Relaxed structures from a DFT study of interstitial Cu at the single Shockley stacking fault (3,1) on (0001) in SiC (P63mc); 4H polytype

They can include metastable forms, forms that only their symmetry keeps from distorting, and reference structures, such as a clean host or a free molecule. Many lattices were held, and may come from another functional. Learned potentials proposed many of the starting structures, and made any amorphous part.

A periodic cell with the fault and a point defect at one site (144 C, 1 Cu and 144 Si atoms, charge +1), relaxed in r2SCAN:
289
Lattice="9.2277 -5.3276 0 0 10.6552 0 -1.538 -0.8879 30.2142" pbc="T T T"
Si 4.614 -2.665 0.003
Si 7.69 -2.665 0.003
Si 0 -0.001 0.002
Si 3.076 -0.001 0.002
Si 6.152 -0.001 0.003
Si 1.538 2.663 0.003
Si 4.614 2.663 0.003
Si 7.69 2.663 0.003
Si 0 5.327 0.003
Si 3.076 5.327 0.003
Si 6.152 5.327 0.003
Si 1.538 7.99 0.003
C 4.614 -2.665 1.894
C 7.69 -2.665 1.894
C 0 -0.001 1.894
C 3.076 -0.001 1.894
C 6.152 -0.001 1.894
C 1.538 2.662 1.894
C 4.614 2.662 1.894
C 7.69 2.663 1.894
C 0 5.326 1.894
C 3.076 5.326 1.894
C 6.152 5.326 1.894
C 1.538 7.99 1.894
Si 7.69 -4.441 2.514
Si 3.076 -1.777 2.513
Si 6.152 -1.777 2.513
Si 1.538 0.886 2.514
Si 4.614 0.886 2.513
Si 7.69 0.887 2.513
Si 0 3.55 2.513
Si 3.076 3.55 2.513
Si 6.152 3.55 2.513
Si 1.538 6.214 2.513
Si 4.614 6.214 2.513
Si 0 8.878 2.514
C 7.688 -4.442 4.401
C 3.074 -1.778 4.401
C 6.15 -1.778 4.401
C 1.536 0.886 4.401
C 4.612 0.886 4.401
C 7.688 0.886 4.401
C -0.002 3.549 4.4
C 3.074 3.549 4.401
C 6.15 3.55 4.401
C 1.536 6.214 4.401
C 4.612 6.213 4.401
C -0.002 8.877 4.401
Si 6.15 -3.554 5.026
Si 1.536 -0.89 5.026
Si 4.612 -0.89 5.025
Si 7.688 -0.89 5.025
Si -0.002 1.774 5.026
Si 3.074 1.773 5.026
Si 6.15 1.774 5.025
Si 1.536 4.437 5.025
Si 4.612 4.437 5.025
Si 7.688 4.437 5.026
Si -0.002 7.101 5.026
Si 3.074 7.101 5.025
C 6.15 -3.554 6.921
C 1.536 -0.891 6.922
C 4.612 -0.891 6.92
C 7.688 -0.89 6.92
C -0.002 1.774 6.922
C 3.073 1.773 6.921
C 6.149 1.773 6.92
C 1.535 4.437 6.92
C 4.611 4.437 6.92
C 7.687 4.437 6.922
C -0.002 7.101 6.921
C 3.074 7.101 6.92
Si 7.687 -4.442 7.537
Si 3.075 -1.779 7.536
Si 6.15 -1.778 7.535
Si 1.536 0.885 7.537
Si 4.612 0.884 7.535
Si 7.687 0.886 7.535
Si 3.073 3.55 7.535
Si 6.149 3.548 7.536
Si -0.002 3.55 7.536
Si 1.537 6.213 7.535
Si 4.611 6.212 7.535
Si -0.002 8.877 7.537
C 7.688 -4.442 9.43
C 3.077 -1.78 9.429
C 6.152 -1.777 9.427
C 1.537 0.886 9.43
C 4.613 0.884 9.427
C 7.687 0.887 9.427
C 6.148 3.548 9.429
C -0.001 3.553 9.429
C 3.073 3.551 9.427
C 1.538 6.214 9.426
C 4.612 6.212 9.427
C -0.001 8.877 9.43
Si 4.619 -2.669 10.046
Si 7.689 -2.663 10.048
Si 3.077 -0.003 10.048
Si 1.537 2.664 10.048
Si 4.607 2.658 10.046
Si 7.687 2.661 10.048
Si -0.001 5.333 10.046
Si 6.149 5.324 10.048
Si 1.539 7.988 10.048
Si -0.001 -0.002 10.051
Si 6.151 -0.002 10.052
Si 3.075 5.326 10.052
C 4.629 -2.673 11.943
C 7.694 -2.66 11.948
C 3.079 -0.007 11.948
C 1.535 2.668 11.948
C 4.599 2.654 11.944
C 7.684 2.663 11.948
C 0.001 5.344 11.943
C 6.15 5.321 11.948
C 1.545 7.991 11.948
C 0 -0.001 11.951
C 6.152 -0.001 11.954
C 3.076 5.327 11.954
Si 3.097 -1.788 12.538
Si 6.132 3.539 12.538
Si 0.001 3.574 12.538
Si 7.688 -4.439 12.554
Si 6.158 -1.776 12.571
Si 1.541 0.889 12.554
Si 4.612 0.882 12.571
Si 7.687 0.892 12.571
Si 3.071 3.552 12.571
Si 1.542 6.219 12.571
Si 4.617 6.209 12.571
Si 0.001 8.875 12.555
C 7.668 -4.427 14.445
C 3.162 -1.825 14.433
C 1.562 0.901 14.444
C 6.069 3.503 14.433
C 0.002 3.65 14.433
C 0.001 8.853 14.445
C 6.169 -1.776 14.468
C 4.608 0.874 14.468
C 7.683 0.901 14.469
C 3.062 3.552 14.468
C 1.548 6.228 14.468
C 4.623 6.202 14.468
Si 1.693 -0.977 15.025
Si 0.002 1.953 15.025
Si 7.538 4.351 15.025
Si 6.146 -3.548 15.102
Si 4.649 -0.891 15.102
Si 7.677 -0.858 15.102
Si 6.135 1.748 15.102
Si 3.085 1.78 15.102
Si 4.583 4.437 15.102
Si 1.554 4.47 15.102
Si 0.002 7.095 15.102
Si 3.096 7.076 15.101
Cu 0.002 0.001 15.763
C 6.156 -3.552 16.992
C 1.567 -0.903 17.014
C 4.622 -0.891 16.989
C 7.692 -0.881 16.989
C 0.003 1.807 17.014
C 3.077 1.775 16.992
C 6.149 1.773 16.988
C 1.541 4.446 16.989
C 4.611 4.437 16.988
C 7.666 4.425 17.014
C 0.002 7.106 16.992
C 3.084 7.1 16.988
Si 4.618 -2.665 17.63
Si 7.684 -2.652 17.636
Si 3.093 0.002 17.636
Si 6.154 0 17.63
Si 1.549 2.676 17.636
Si 4.614 2.663 17.63
Si 7.686 2.651 17.636
Si 0.003 5.33 17.63
Si 3.078 5.328 17.63
Si 6.14 5.33 17.636
Si 1.546 7.979 17.636
Si 0.003 0 17.837
C 4.616 -2.663 19.52
C 7.691 -2.662 19.526
C 3.08 0.001 19.526
C 6.154 0 19.518
C 1.542 2.665 19.526
C 4.617 2.664 19.52
C 7.692 2.663 19.526
C 0.003 5.328 19.52
C 3.079 5.328 19.518
C 6.153 5.329 19.526
C 1.541 7.99 19.526
C 0.002 0 19.633
Si 6.152 -3.55 20.162
Si 1.564 -0.901 20.192
Si 4.62 -0.888 20.159
Si 7.691 -0.884 20.159
Si 0.002 1.804 20.191
Si 3.081 1.778 20.163
Si 6.152 1.774 20.159
Si 1.541 4.443 20.159
Si 4.613 4.439 20.159
Si 7.668 4.426 20.192
Si 0.003 7.101 20.162
Si 3.081 7.101 20.159
C 6.154 -3.552 22.049
C 4.617 -0.888 22.046
C 7.692 -0.886 22.046
C 3.078 1.776 22.049
C 6.153 1.775 22.046
C 1.54 4.441 22.046
C 4.615 4.439 22.046
C 0.002 7.104 22.049
C 3.079 7.103 22.046
C 1.546 -0.892 22.065
C 0.002 1.783 22.065
C 7.686 4.436 22.065
Si 4.616 -2.664 22.677
Si 7.688 -2.659 22.683
Si 0.002 0 22.684
Si 3.083 0.001 22.683
Si 6.154 0 22.677
Si 1.543 2.668 22.683
Si 4.616 2.664 22.677
Si 7.69 2.659 22.684
Si 0.002 5.328 22.677
Si 3.078 5.328 22.677
Si 6.148 5.329 22.684
Si 1.542 7.986 22.683
C 4.615 -2.664 24.558
C 7.69 -2.663 24.561
C 0.002 0 24.561
C 3.079 0 24.561
C 6.153 0 24.557
C 1.541 2.665 24.561
C 4.616 2.664 24.558
C 7.691 2.662 24.561
C 0.002 5.327 24.558
C 3.078 5.327 24.558
C 6.152 5.328 24.561
C 1.54 7.989 24.561
Si 7.69 -4.439 25.193
Si 3.078 -1.776 25.193
Si 6.152 -1.775 25.193
Si 1.541 0.888 25.193
Si 4.617 0.889 25.193
Si 7.691 0.886 25.193
Si 0.002 3.552 25.193
Si 3.079 3.552 25.193
Si 6.153 3.551 25.193
Si 1.54 6.214 25.193
Si 4.614 6.216 25.193
Si 0.002 8.878 25.193
C 7.691 -4.44 27.081
C 3.077 -1.777 27.08
C 6.152 -1.776 27.081
C 1.539 0.887 27.081
C 4.616 0.888 27.081
C 7.691 0.886 27.081
C 0.001 3.551 27.08
C 3.078 3.551 27.081
C 6.153 3.551 27.08
C 1.539 6.214 27.081
C 4.614 6.215 27.081
C 0.001 8.878 27.081
Si 4.615 -2.664 27.705
Si 7.69 -2.664 27.704
Si 0.001 -0.001 27.705
Si 3.077 -0.001 27.704
Si 6.153 -0.001 27.705
Si 1.539 2.663 27.704
Si 4.615 2.663 27.705
Si 7.691 2.663 27.704
Si 0.001 5.327 27.705
Si 3.077 5.327 27.705
Si 6.152 5.327 27.704
Si 1.539 7.99 27.705
C 4.614 -2.665 29.588
C 7.69 -2.665 29.588
C 0.001 -0.001 29.588
C 3.077 -0.001 29.588
C 6.152 -0.001 29.588
C 1.539 2.663 29.588
C 4.615 2.663 29.588
C 7.69 2.663 29.588
C 0.001 5.326 29.588
C 3.076 5.327 29.588
C 6.152 5.327 29.588
C 1.539 7.99 29.588

A periodic cell with the fault and a point defect at one site (144 C, 1 Cu and 144 Si atoms, charge +1), relaxed in r2SCAN:
289
Lattice="9.2277 -5.3276 0 0 10.6552 0 -1.538 -0.8879 30.2142" pbc="T T T"
C 4.623 -2.651 1.884
C 7.697 -2.677 1.884
C -0.081 -0.048 1.852
C 3.077 -0.027 1.864
C 6.236 -0.048 1.851
C 1.515 2.678 1.864
C 4.638 2.677 1.863
C 7.684 2.651 1.884
C 0.016 5.329 1.884
C 6.138 5.329 1.884
C 3.077 5.423 1.851
C 1.53 8.004 1.884
Si 1.389 0.802 2.439
Si 4.765 0.8 2.438
Si 3.076 3.726 2.438
Si 7.658 -4.441 2.517
Si 3.077 -1.786 2.518
Si 6.17 -1.803 2.517
Si 7.723 0.886 2.517
Si -0.008 3.557 2.518
Si 6.16 3.556 2.518
Si 1.524 6.244 2.517
Si 4.629 6.244 2.517
Si -0.017 8.852 2.517
Cu 3.079 1.777 3.192
C 7.684 -4.443 4.403
C 3.076 -1.775 4.407
C 6.158 -1.78 4.403
C 1.511 0.872 4.429
C 4.641 0.872 4.429
C 7.696 0.885 4.403
C 0.002 3.551 4.407
C 3.076 3.583 4.429
C 6.15 3.551 4.407
C 1.538 6.222 4.403
C 4.614 6.222 4.403
C -0.006 8.875 4.403
Si 6.152 -3.552 5.045
Si 7.692 -0.889 5.045
Si 7.688 4.438 5.044
Si 0 7.103 5.045
Si 3.076 7.105 5.045
Si 1.532 -0.902 5.051
Si 4.62 -0.902 5.051
Si -0.015 1.777 5.051
Si 6.166 1.777 5.051
Si 1.529 4.451 5.051
Si 4.622 4.451 5.051
Si 3.075 1.775 5.258
C 6.151 -3.552 6.934
C 1.537 -0.89 6.942
C 4.614 -0.89 6.942
C 7.689 -0.888 6.935
C -0.002 1.776 6.942
C 6.153 1.776 6.942
C 1.536 4.44 6.942
C 4.615 4.44 6.942
C 7.689 4.439 6.935
C 0 7.103 6.934
C 3.076 7.103 6.935
C 3.075 1.775 7.053
Si 7.686 -4.442 7.569
Si 3.076 -1.779 7.571
Si 6.154 -1.779 7.569
Si 1.513 0.873 7.602
Si 4.638 0.873 7.602
Si 7.693 0.886 7.569
Si -0.003 3.553 7.571
Si 3.075 3.579 7.602
Si 6.154 3.553 7.571
Si 1.537 6.218 7.569
Si 4.614 6.218 7.569
Si -0.003 8.877 7.569
C 7.688 -4.442 9.45
C 3.076 -1.777 9.452
C 6.153 -1.777 9.45
C 1.531 0.883 9.469
C 4.62 0.883 9.469
C 7.691 0.886 9.45
C 0 3.551 9.452
C 3.076 3.559 9.469
C 6.151 3.551 9.452
C 1.538 6.217 9.45
C 4.613 6.217 9.451
C -0.002 8.878 9.451
Si 4.615 -2.664 10.087
Si 7.69 -2.666 10.087
Si -0.007 -0.005 10.095
Si 3.076 -0.004 10.094
Si 6.158 -0.004 10.095
Si 1.535 2.665 10.094
Si 4.617 2.665 10.094
Si 7.689 2.662 10.087
Si 0.001 5.328 10.087
Si 3.076 5.334 10.095
Si 6.15 5.328 10.087
Si 1.537 7.991 10.087
C 4.614 -2.664 11.974
C 7.69 -2.665 11.974
C -0.003 -0.002 11.979
C 3.076 -0.001 11.978
C 6.154 -0.002 11.979
C 1.537 2.663 11.978
C 4.614 2.664 11.978
C 7.689 2.662 11.974
C 0.001 5.327 11.974
C 3.076 5.33 11.979
C 6.151 5.327 11.974
C 1.537 7.991 11.974
Si 7.688 -4.44 12.603
Si 3.076 -1.777 12.602
Si 6.153 -1.777 12.603
Si 1.537 0.887 12.603
Si 4.615 0.887 12.603
Si 7.691 0.887 12.603
Si -0.001 3.551 12.602
Si 3.076 3.552 12.603
Si 6.152 3.552 12.602
Si 1.537 6.216 12.603
Si 4.614 6.216 12.603
Si -0.001 8.878 12.603
C 7.689 -4.44 14.485
C 3.076 -1.777 14.485
C 6.152 -1.777 14.485
C 1.537 0.887 14.485
C 4.614 0.887 14.485
C 7.69 0.888 14.485
C -0.001 3.552 14.485
C 3.076 3.552 14.485
C 6.152 3.552 14.485
C 1.537 6.215 14.485
C 4.614 6.216 14.485
C 0 8.878 14.485
Si 6.152 -3.552 15.111
Si 1.538 -0.889 15.11
Si 4.614 -0.889 15.11
Si 7.69 -0.888 15.111
Si 0 1.776 15.11
Si 3.076 1.775 15.11
Si 6.152 1.776 15.11
Si 1.538 4.439 15.11
Si 4.614 4.44 15.11
Si 7.69 4.439 15.111
Si 0 7.103 15.111
Si 3.076 7.103 15.111
C 6.152 -3.552 16.995
C 1.538 -0.888 16.995
C 4.614 -0.888 16.994
C 7.689 -0.888 16.995
C 0 1.776 16.995
C 3.076 1.776 16.994
C 6.152 1.776 16.995
C 1.538 4.44 16.995
C 4.614 4.44 16.995
C 7.69 4.44 16.995
C 0 7.103 16.995
C 3.076 7.103 16.995
Si 4.614 -2.664 17.623
Si 7.69 -2.664 17.623
Si 0 0 17.623
Si 3.076 0 17.623
Si 6.151 0 17.623
Si 1.538 2.664 17.623
Si 4.614 2.664 17.623
Si 7.69 2.664 17.623
Si 0 5.327 17.623
Si 3.076 5.327 17.623
Si 6.152 5.328 17.623
Si 1.538 7.991 17.623
C 4.614 -2.664 19.514
C 7.69 -2.664 19.514
C 0 0 19.514
C 3.076 0 19.514
C 6.152 0 19.514
C 1.538 2.664 19.514
C 4.614 2.664 19.513
C 7.69 2.664 19.514
C 0 5.328 19.514
C 3.076 5.328 19.514
C 6.152 5.328 19.514
C 1.538 7.991 19.514
Si 6.152 -3.551 20.139
Si 1.538 -0.888 20.139
Si 4.613 -0.888 20.139
Si 7.689 -0.888 20.139
Si 0 1.776 20.139
Si 3.076 1.776 20.139
Si 6.152 1.776 20.139
Si 1.538 4.439 20.139
Si 4.614 4.44 20.139
Si 7.69 4.44 20.139
Si 0 7.103 20.139
Si 3.076 7.103 20.139
C 6.151 -3.552 22.032
C 1.537 -0.888 22.032
C 4.613 -0.888 22.032
C 7.689 -0.888 22.031
C -0.001 1.776 22.032
C 3.075 1.775 22.032
C 6.151 1.776 22.031
C 1.537 4.439 22.031
C 4.614 4.439 22.031
C 7.69 4.44 22.032
C 0 7.103 22.032
C 3.075 7.103 22.031
Si 4.613 -2.664 22.649
Si 7.689 -2.664 22.65
Si 6.151 0 22.649
Si 4.613 2.664 22.65
Si 7.689 2.664 22.649
Si 0 5.327 22.649
Si 3.075 5.327 22.649
Si 6.152 5.328 22.649
Si 1.537 7.991 22.65
Si 0 0 22.65
Si 3.075 0 22.65
Si 1.537 2.663 22.65
C 4.614 -2.664 24.538
C 7.69 -2.664 24.539
C 0 0 24.541
C 3.076 0 24.541
C 6.152 0 24.538
C 1.538 2.664 24.541
C 4.614 2.664 24.539
C 7.69 2.664 24.538
C 0 5.327 24.538
C 3.076 5.327 24.538
C 6.152 5.328 24.539
C 1.538 7.991 24.54
Si 7.69 -4.439 25.163
Si 3.076 -1.776 25.163
Si 6.152 -1.776 25.161
Si 1.538 0.888 25.165
Si 4.614 0.888 25.163
Si 7.69 0.888 25.159
Si 0 3.552 25.163
Si 3.076 3.552 25.163
Si 6.152 3.552 25.161
Si 1.538 6.215 25.161
Si 4.614 6.216 25.159
Si 0 8.879 25.163
C 7.69 -4.439 27.061
C 3.077 -1.777 27.061
C 6.152 -1.775 27.058
C 1.539 0.888 27.066
C 4.616 0.889 27.061
C 7.691 0.888 27.054
C 0 3.553 27.061
C 3.078 3.553 27.061
C 6.153 3.552 27.058
C 1.539 6.215 27.058
C 4.615 6.216 27.054
C 0.001 8.878 27.061
Si 4.616 -2.667 27.67
Si 7.688 -2.662 27.674
Si -0.002 -0.001 27.675
Si 3.079 -0.001 27.674
Si 6.156 0.001 27.671
Si 1.539 2.667 27.674
Si 4.617 2.665 27.674
Si 7.69 2.661 27.671
Si -0.001 5.33 27.67
Si 3.079 5.33 27.671
Si 6.15 5.329 27.671
Si 1.539 7.989 27.674
C 4.619 -2.67 29.564
C 7.688 -2.662 29.568
C -0.005 -0.003 29.574
C 3.084 -0.003 29.574
C 6.161 0.001 29.564
C 1.539 2.671 29.574
C 4.619 2.666 29.568
C 7.688 2.657 29.564
C -0.003 5.335 29.564
C 3.082 5.335 29.564
C 6.146 5.328 29.564
C 1.539 7.988 29.568
Si 6.155 -3.555 30.196
Si 3.08 -3.547 30.196
Si 1.539 -0.894 30.182
Si 4.636 -0.899 30.166
Si -0.004 1.78 30.182
Si 3.083 1.78 30.182
Si 6.151 1.772 30.196
Si -1.532 4.44 30.196
Si 4.611 4.44 30.196
Si 7.671 4.428 30.167
Si 1.54 4.464 30.166
Si -0.001 7.108 30.196

A periodic cell with the fault and a point defect at one site (144 C, 1 Cu and 144 Si atoms, charge +1), relaxed in r2SCAN:
289
Lattice="9.2277 -5.3276 0 0 10.6552 0 -1.538 -0.8879 30.2142" pbc="T T T"
Si 4.616 -2.665 0.009
Si 7.691 -2.663 0.009
Si 0.004 0.002 0.008
Si 3.07 -0.011 0.015
Si 6.162 -0.011 0.015
Si 1.526 2.663 0.015
Si 7.706 2.663 0.015
Si 0 5.329 0.009
Si 3.072 5.342 0.015
Si 6.159 5.342 0.015
Si 1.54 7.992 0.009
Si 4.616 2.665 0.224
C 4.616 -2.663 1.899
C 7.692 -2.663 1.899
C 0.003 0.001 1.899
C 3.077 0 1.906
C 6.156 0 1.906
C 1.539 2.665 1.906
C 7.694 2.665 1.906
C 0.002 5.329 1.899
C 3.078 5.331 1.906
C 6.155 5.331 1.906
C 1.54 7.993 1.899
C 4.616 2.665 2.018
Si 7.695 -4.436 2.533
Si 3.078 -1.778 2.533
Si 6.155 -1.778 2.533
Si 1.538 0.888 2.536
Si 7.695 0.888 2.536
Si -0.001 3.554 2.533
Si 1.538 6.219 2.533
Si 4.616 6.22 2.536
Si 0.006 8.882 2.533
Si 4.616 0.861 2.567
Si 3.054 3.567 2.566
Si 6.179 3.567 2.567
C 7.694 -4.438 4.414
C 3.079 -1.776 4.414
C 6.154 -1.776 4.414
C 1.54 0.889 4.416
C 4.616 0.882 4.433
C 7.692 0.889 4.416
C 0.001 3.554 4.414
C 3.072 3.557 4.433
C 6.161 3.557 4.433
C 1.539 6.217 4.414
C 4.616 6.217 4.416
C 0.004 8.882 4.414
Si 6.155 -3.551 5.051
Si 1.542 -0.887 5.051
Si 4.616 -0.894 5.059
Si 7.691 -0.887 5.051
Si 0.002 1.778 5.051
Si 3.075 1.775 5.058
Si 6.157 1.775 5.058
Si 1.534 4.445 5.059
Si 4.616 4.444 5.058
Si 7.699 4.445 5.059
Si 0.002 7.106 5.051
Si 3.077 7.104 5.051
C 6.154 -3.552 6.938
C 1.54 -0.887 6.938
C 4.615 -0.89 6.942
C 7.691 -0.887 6.938
C 0.002 1.777 6.938
C 3.077 1.776 6.942
C 6.154 1.776 6.942
C 1.537 4.442 6.942
C 4.615 4.441 6.942
C 7.694 4.442 6.943
C 0.001 7.105 6.938
C 3.077 7.104 6.938
Si 7.692 -4.438 7.566
Si 3.077 -1.776 7.566
Si 6.154 -1.776 7.566
Si 1.539 0.888 7.566
Si 4.615 0.887 7.566
Si 7.692 0.888 7.566
Si 0 3.553 7.566
Si 3.076 3.553 7.566
Si 6.154 3.553 7.566
Si 1.539 6.217 7.566
Si 4.615 6.217 7.566
Si 0.003 8.88 7.566
C 7.691 -4.438 9.447
C 3.077 -1.775 9.447
C 6.154 -1.775 9.447
C 1.539 0.888 9.447
C 4.615 0.888 9.447
C 7.692 0.888 9.447
C 0.001 3.552 9.447
C 3.077 3.553 9.447
C 6.154 3.553 9.447
C 1.539 6.217 9.447
C 4.615 6.217 9.447
C 0.002 8.88 9.447
Si 4.615 -2.663 10.078
Si 7.691 -2.663 10.079
Si 0.001 0.001 10.078
Si 3.077 0.001 10.078
Si 6.153 0.001 10.078
Si 1.539 2.664 10.078
Si 4.615 2.665 10.078
Si 7.692 2.664 10.078
Si 0.002 5.328 10.078
Si 3.077 5.329 10.078
Si 6.153 5.329 10.078
Si 1.539 7.992 10.079
C 4.615 -2.663 11.968
C 7.691 -2.664 11.968
C 0.001 0 11.968
C 3.077 0 11.968
C 6.153 0 11.968
C 1.539 2.664 11.968
C 4.615 2.664 11.968
C 7.691 2.664 11.968
C 0.001 5.328 11.968
C 3.077 5.328 11.968
C 6.153 5.328 11.968
C 1.539 7.992 11.968
Si 7.691 -4.439 12.59
Si 3.077 -1.776 12.59
Si 6.153 -1.776 12.59
Si 1.539 0.888 12.59
Si 4.615 0.888 12.59
Si 7.691 0.888 12.59
Si 0.001 3.552 12.59
Si 3.077 3.552 12.59
Si 6.153 3.552 12.59
Si 1.539 6.216 12.59
Si 4.615 6.216 12.59
Si 0.001 8.88 12.59
C 7.69 -4.44 14.476
C 3.076 -1.776 14.476
C 6.152 -1.776 14.476
C 1.538 0.888 14.476
C 4.614 0.888 14.476
C 7.69 0.888 14.476
C 0.001 3.552 14.476
C 3.076 3.552 14.476
C 6.152 3.552 14.476
C 1.538 6.215 14.476
C 4.614 6.215 14.476
C 0 8.879 14.476
Si 6.152 -3.552 15.097
Si 1.538 -0.888 15.098
Si 4.614 -0.888 15.098
Si 7.69 -0.888 15.097
Si 0 1.776 15.098
Si 3.076 1.776 15.098
Si 6.152 1.776 15.097
Si 1.538 4.439 15.098
Si 4.614 4.439 15.097
Si 7.69 4.439 15.097
Si 0 7.103 15.097
Si 3.076 7.103 15.097
C 6.151 -3.552 16.985
C 1.537 -0.889 16.986
C 4.613 -0.888 16.986
C 7.689 -0.889 16.985
C 0 1.775 16.986
C 3.075 1.775 16.986
C 6.151 1.775 16.986
C 1.537 4.439 16.986
C 4.613 4.439 16.986
C 7.689 4.439 16.985
C -0.001 7.103 16.985
C 3.075 7.103 16.985
Si 4.613 -2.665 17.609
Si 7.689 -2.665 17.609
Si -0.001 -0.001 17.61
Si 3.075 -0.001 17.611
Si 6.151 -0.001 17.61
Si 1.537 2.663 17.611
Si 4.613 2.663 17.611
Si 7.688 2.663 17.609
Si -0.001 5.326 17.609
Si 3.075 5.327 17.61
Si 6.151 5.327 17.609
Si 1.537 7.991 17.609
C 4.612 -2.665 19.504
C 7.688 -2.665 19.504
C -0.002 -0.001 19.505
C 3.074 -0.001 19.506
C 6.15 -0.001 19.505
C 1.536 2.662 19.506
C 4.612 2.662 19.506
C 7.687 2.662 19.504
C -0.002 5.326 19.504
C 3.074 5.326 19.505
C 6.15 5.326 19.504
C 1.536 7.99 19.504
Si 6.15 -3.553 20.123
Si 1.536 -0.89 20.126
Si 4.612 -0.89 20.126
Si 7.688 -0.89 20.125
Si -0.002 1.774 20.126
Si 3.074 1.774 20.128
Si 6.15 1.774 20.126
Si 1.536 4.438 20.126
Si 4.612 4.438 20.126
Si 7.687 4.438 20.125
Si -0.002 7.102 20.122
Si 3.074 7.102 20.125
C 6.15 -3.553 22.017
C 1.535 -0.89 22.024
C 4.612 -0.89 22.024
C 7.688 -0.89 22.021
C -0.003 1.774 22.024
C 3.074 1.774 22.029
C 6.151 1.774 22.024
C 1.536 4.439 22.024
C 4.612 4.439 22.024
C 7.687 4.438 22.021
C -0.002 7.102 22.017
C 3.074 7.103 22.021
Si 4.614 -2.668 22.634
Si 7.684 -2.666 22.634
Si -0.005 -0.003 22.638
Si 3.074 -0.004 22.638
Si 6.152 -0.003 22.638
Si 1.533 2.664 22.638
Si 4.614 2.664 22.638
Si 7.691 2.661 22.634
Si -0.003 5.329 22.634
Si 3.074 5.329 22.638
Si 6.151 5.329 22.634
Si 1.534 7.988 22.634
C 4.617 -2.671 24.527
C 7.681 -2.665 24.527
C -0.004 -0.003 24.531
C 3.075 -0.008 24.537
C 6.154 -0.003 24.531
C 1.531 2.666 24.537
C 4.619 2.666 24.537
C 7.696 2.662 24.527
C -0.005 5.334 24.527
C 3.075 5.331 24.531
C 6.154 5.334 24.527
C 1.533 7.984 24.527
Si 3.075 -1.8 25.13
Si 1.531 0.884 25.146
Si 4.619 0.884 25.146
Si -0.021 3.563 25.13
Si 3.075 3.558 25.146
Si 6.171 3.563 25.13
Si 7.691 -4.437 25.159
Si 6.146 -1.777 25.159
Si 7.687 0.891 25.16
Si 1.534 6.211 25.16
Si 4.615 6.211 25.159
Si 0.003 8.878 25.159
C 3.076 -1.871 27.029
C 1.515 0.875 27.041
C 4.638 0.874 27.042
C -0.083 3.599 27.029
C 3.076 3.579 27.041
C 6.234 3.599 27.029
C 7.697 -4.426 27.062
C 6.137 -1.777 27.062
C 7.684 0.901 27.062
C 1.53 6.203 27.063
C 4.623 6.203 27.062
C 0.015 8.878 27.062
Si 3.077 -0.173 27.615
Si 4.763 2.75 27.616
Si 1.389 2.751 27.615
Si 4.629 -2.693 27.695
Si 7.658 -2.662 27.695
Si -0.008 -0.005 27.696
Si 6.161 -0.005 27.696
Si 7.722 2.666 27.695
Si 3.076 5.338 27.696
Si -0.017 5.355 27.695
Si 6.17 5.355 27.695
Si 1.524 7.963 27.695
Cu 3.075 1.775 28.374
C 4.616 -2.669 29.581
C 7.686 -2.66 29.581
C 0.003 0.002 29.585
C 3.078 -0.03 29.608
C 6.152 0.002 29.585
C 1.513 2.68 29.608
C 4.642 2.68 29.608
C 7.697 2.668 29.581
C -0.004 5.332 29.581
C 3.077 5.327 29.585
C 6.159 5.332 29.581
C 1.539 7.986 29.581
